Relaxed crystal structures

Ni2Au (P6/mmm), relaxed in r2SCAN:
{"group": "P6/mmm", "cell": {"a": 4.119, "c": 2.67}, "sites": [["Ni", "2c", "1/3", "2/3", 0], ["Au", "1b", 0, 0, 0.5]]}

Ni2Au (Immm), relaxed in r2SCAN:
{"group": "Immm", "cell": {"a": 2.755, "b": 8.437, "c": 3.339}, "sites": [["Au", "2a", 0, 0, 0], ["Ni", "4g", 0, 0.3167, 0]]}

Ni2Au (Fd-3m), relaxed in r2SCAN:
{"group": "Fd-3m", "origin": 2, "cell": {"a": 6.731}, "sites": [["Au", "8a", 0.125, 0.125, 0.125], ["Ni", "16d", 0.5, 0.5, 0.5]]}

Ni2Au (P-3), relaxed in r2SCAN:
{"group": "P-3", "cell": {"a": 4.925, "c": 11.25}, "sites": [["Ni", "1a", 0, 0, 0], ["Ni", "3e", 0.5, 0, 0], ["Ni", "2d", "1/3", "2/3", 0.183], ["Ni", "6g", 0.8397, 0.6668, 0.1751], ["Au", "6g", 0.3329, -0.0028, 0.3882]]}

Ni2Au (P-3), relaxed in r2SCAN:
{"group": "P-3", "cell": {"a": 4.944, "c": 43.967}, "sites": [["Ni", "2d", "1/3", "2/3", 0.0228], ["Ni", "6g", 0.8333, 0.6667, 0.0228], ["Ni", "2c", 0, 0, 0.0683], ["Ni", "6g", 0.4999, 0, 0.0683], ["Ni", "2d", "2/3", "1/3", 0.1139], ["Ni", "6g", 0.1666, 0.3334, 0.1139], ["Ni", "2d", "1/3", "2/3", 0.1594], ["Ni", "6g", 0.8338, 0.6664, 0.1594], ["Ni", "2c", 0, 0, 0.2046], ["Ni", "6g", 0.4989, 0.0016, 0.2051], ["Ni", "2d", "2/3", "1/3", 0.2518], ["Ni", "6g", 0.1741, 0.3332, 0.2495], ["Au", "6g", 0.3357, 0.003, 0.3037], ["Au", "6g", 0.6666, 0.0001, 0.3602], ["Au", "2c", 0, 0, 0.4162], ["Au", "2d", "1/3", "2/3", 0.4162], ["Au", "2d", "2/3", "1/3", 0.4163], ["Au", "6g", 0.3333, -0.0001, 0.4721]]}

Ni2Au (P-1), relaxed in r2SCAN:
{"group": "P-1", "cell": {"a": 4.927, "b": 4.928, "c": 11.364, "alpha": 94.6, "beta": 82.13, "gamma": 119.98}, "sites": [["Ni", "1a", 0, 0, 0], ["Ni", "1d", 0.5, 0, 0], ["Ni", "1c", 0, 0.5, 0], ["Ni", "1e", 0.5, 0.5, 0], ["Ni", "2i", 0.2816, 0.6729, 0.1736], ["Ni", "2i", 0.7804, 0.6734, 0.1775], ["Ni", "2i", 0.28, 0.1728, 0.1776], ["Ni", "2i", 0.7804, 0.1727, 0.178], ["Au", "2i", 0.8874, 0.0117, 0.3806], ["Au", "2i", 0.2177, 0.6837, 0.3998], ["Au", "2i", 0.5522, 0.3472, 0.38]]}

Ni2Au (P4/nmm), relaxed in r2SCAN:
{"group": "P4/nmm", "origin": 2, "cell": {"a": 2.928, "c": 18.11}, "sites": [["Ni", "2c", 0.25, 0.25, 0.0332], ["Ni", "2c", 0.25, 0.25, 0.8972], ["Ni", "2c", 0.25, 0.25, 0.1722], ["Ni", "2c", 0.25, 0.25, 0.7615], ["Au", "2c", 0.25, 0.25, 0.3298], ["Au", "2c", 0.25, 0.25, 0.5565]]}

Ni2Au (P-3), relaxed in r2SCAN:
{"group": "P-3", "cell": {"a": 4.943, "c": 43.989}, "sites": [["Ni", "2d", "1/3", "2/3", 0.0228], ["Ni", "6g", 0.8333, 0.6667, 0.0228], ["Ni", "2c", 0, 0, 0.0682], ["Ni", "6g", 0.5, 0, 0.0683], ["Ni", "2d", "2/3", "1/3", 0.1138], ["Ni", "6g", 0.1666, 0.3331, 0.1138], ["Ni", "2d", "1/3", "2/3", 0.1594], ["Ni", "6g", 0.8334, 0.6669, 0.1594], ["Ni", "2c", 0, 0, 0.2053], ["Ni", "6g", 0.4992, -0.0016, 0.2048], ["Ni", "2d", "2/3", "1/3", 0.2485], ["Ni", "6g", 0.1663, 0.3329, 0.2505], ["Au", "2c", 0, 0, 0.3024], ["Au", "2d", "1/3", "2/3", 0.3022], ["Au", "2d", "2/3", "1/3", 0.3057], ["Au", "6g", 0.6666, -0.0021, 0.3601], ["Au", "2c", 0, 0, 0.4164], ["Au", "2d", "1/3", "2/3", 0.4164], ["Au", "2d", "2/3", "1/3", 0.4162], ["Au", "6g", 0.3334, 0.0001, 0.4721]]}

Ni2Au (P2/c), relaxed in r2SCAN:
{"group": "P2/c", "cell": {"a": 6.288, "b": 35.97, "c": 4.253, "beta": 104.12}, "sites": [["Ni", "2e", 0, 0.0171, 0.25], ["Ni", "2e", 0, 0.0854, 0.25], ["Ni", "2e", 0, 0.1538, 0.25], ["Ni", "2e", 0, 0.2223, 0.25], ["Ni", "2e", 0, 0.7436, 0.25], ["Ni", "2e", 0, 0.8122, 0.25], ["Ni", "2e", 0, 0.8805, 0.25], ["Ni", "2e", 0, 0.9488, 0.25], ["Ni", "4g", 0.3322, 0.0171, 0.0276], ["Ni", "4g", 0.3323, 0.0511, 0.5277], ["Ni", "4g", 0.3322, 0.0854, 0.0273], ["Ni", "4g", 0.3321, 0.1194, 0.5263], ["Ni", "4g", 0.3323, 0.1534, 0.0245], ["Ni", "4g", 0.3309, 0.2218, 0.0157], ["Ni", "4g", 0.3309, 0.2546, 0.4992], ["Ni", "4g", 0.3327, 0.1876, 0.5223], ["Au", "2e", 0, 0.3011, 0.25], ["Au", "2e", 0, 0.4151, 0.25], ["Au", "2e", 0, 0.5283, 0.25], ["Au", "2e", 0, 0.642, 0.25], ["Au", "4g", 0.3326, 0.4153, 0.9166], ["Au", "4g", 0.3331, 0.3591, 0.4219], ["Au", "4g", 0.3332, 0.4718, 0.4163], ["Au", "4g", 0.3394, 0.3018, 0.9467]]}
